Relaxed crystal structures

NaLiZnSe2 (P3m1), relaxed in HSE06:
{"group": "P3m1", "cell": {"a": 4.15, "c": 7.1}, "sites": [["Na", "1a", 0, 0, 0], ["Li", "1b", "1/3", "2/3", 0.3308], ["Zn", "1c", "2/3", "1/3", 0.5828], ["Se", "1b", "1/3", "2/3", 0.7086], ["Se", "1c", "2/3", "1/3", 0.2401]]}

HgZn3Se4 (Pmm2), relaxed in HSE06:
{"group": "Pmm2", "cell": {"a": 4.102, "b": 8.231, "c": 5.828}, "sites": [["Hg", "1a", 0, 0, 0], ["Zn", "1b", 0, 0.5, 0.0046], ["Zn", "2h", 0.5, 0.2587, 0.5035], ["Se", "1c", 0.5, 0, 0.2884], ["Se", "1d", 0.5, 0.5, 0.2461], ["Se", "2g", 0, 0.2648, 0.7422]]}

ZnAlSbSe (Pmn21), relaxed in HSE06:
{"group": "Pmn2_1", "cell": {"a": 4.234, "b": 8.365, "c": 5.918}, "sites": [["Al", "2a", 0, 0.864, 0], ["Sb", "2a", 0, 0.1325, 0.7627], ["Zn", "2a", 0, 0.3761, 0.0395], ["Se", "2a", 0, 0.6159, 0.7802]]}

Zn2Al3Sb3Se2 (Imm2), relaxed in HSE06:
{"group": "Imm2", "cell": {"a": 4.267, "b": 21.111, "c": 5.973}, "sites": [["Al", "2a", 0, 0, 0], ["Al", "4d", 0, 0.3951, 0.0111], ["Sb", "2b", 0, 0.5, 0.7614], ["Sb", "4d", 0, 0.1068, 0.7688], ["Zn", "4d", 0, 0.2024, 0.0466], ["Se", "4d", 0, 0.2974, 0.7871]]}

Zn3SiAs2Se2 (P-4m2), relaxed in HSE06:
{"group": "P-4m2", "cell": {"a": 3.951, "c": 11.479}, "sites": [["Si", "1a", 0, 0, 0], ["As", "2g", 0, 0.5, 0.1203], ["Zn", "2f", 0.5, 0.5, 0.2449], ["Se", "2g", 0, 0.5, 0.6271], ["Zn", "1d", 0, 0, 0.5]]}

Zn2Al3Sb3Se2 (R3m), relaxed in HSE06:
{"group": "R3m", "cell": {"a": 4.267, "c": 51.61}, "sites": [["Zn", "3a", 0, 0, 0], ["Sb", "3a", 0, 0, 0.0508], ["Al", "3a", 0, 0, 0.4018], ["Sb", "3a", 0, 0, 0.4539], ["Al", "3a", 0, 0, 0.805], ["Sb", "3a", 0, 0, 0.8571], ["Al", "3a", 0, 0, 0.2082], ["Se", "3a", 0, 0, 0.2554], ["Zn", "3a", 0, 0, 0.6042], ["Se", "3a", 0, 0, 0.6509]]}

Zn2Al3Sb3Se2 (C2), relaxed in HSE06:
{"group": "I2", "cell": {"a": 9.515, "b": 6.011, "c": 9.379, "beta": 89.36}, "sites": [["Al", "2a", 0, 0.022, 0], ["Zn", "4c", 0.1979, -0.0101, 0.3991], ["Al", "4c", 0.4053, 0.9841, 0.7929], ["Se", "4c", 0.0981, 0.2457, 0.1968], ["Sb", "4c", 0.303, 0.2494, 0.5941], ["Sb", "2b", 0.5, 0.2326, 0]]}
